Relaxed crystal structures

Nb6OsPd (Pm-3), relaxed in r2SCAN:
{"group": "Pm-3", "cell": {"a": 5.16}, "sites": [["Nb", "6f", 0.2466, 0, 0.5], ["Os", "1a", 0, 0, 0], ["Pd", "1b", 0.5, 0.5, 0.5]]}

Nb6OsPd (I4/mmm), relaxed in r2SCAN:
{"group": "I4/mmm", "cell": {"a": 6.437, "c": 6.544}, "sites": [["Os", "2a", 0, 0, 0], ["Pd", "2b", 0, 0, 0.5], ["Nb", "4c", 0, 0.5, 0], ["Nb", "8f", 0.25, 0.25, 0.25]]}

Nb3Cu2 (I4/mmm), relaxed in PBEsol:
{"group": "I4/mmm", "cell": {"a": 3.26, "c": 14.39}, "sites": [["Nb", "2a", 0, 0, 0], ["Nb", "4e", 0, 0, 0.393], ["Cu", "4e", 0, 0, 0.208]]}

Nb5Sn (P-3m1), relaxed in r2SCAN:
{"group": "P-3m1", "cell": {"a": 4.714, "c": 5.76}, "sites": [["Sn", "1a", 0, 0, 0], ["Nb", "1b", 0, 0, 0.5], ["Nb", "2d", "1/3", "2/3", 0.1921], ["Nb", "2d", "1/3", "2/3", 0.6776]]}
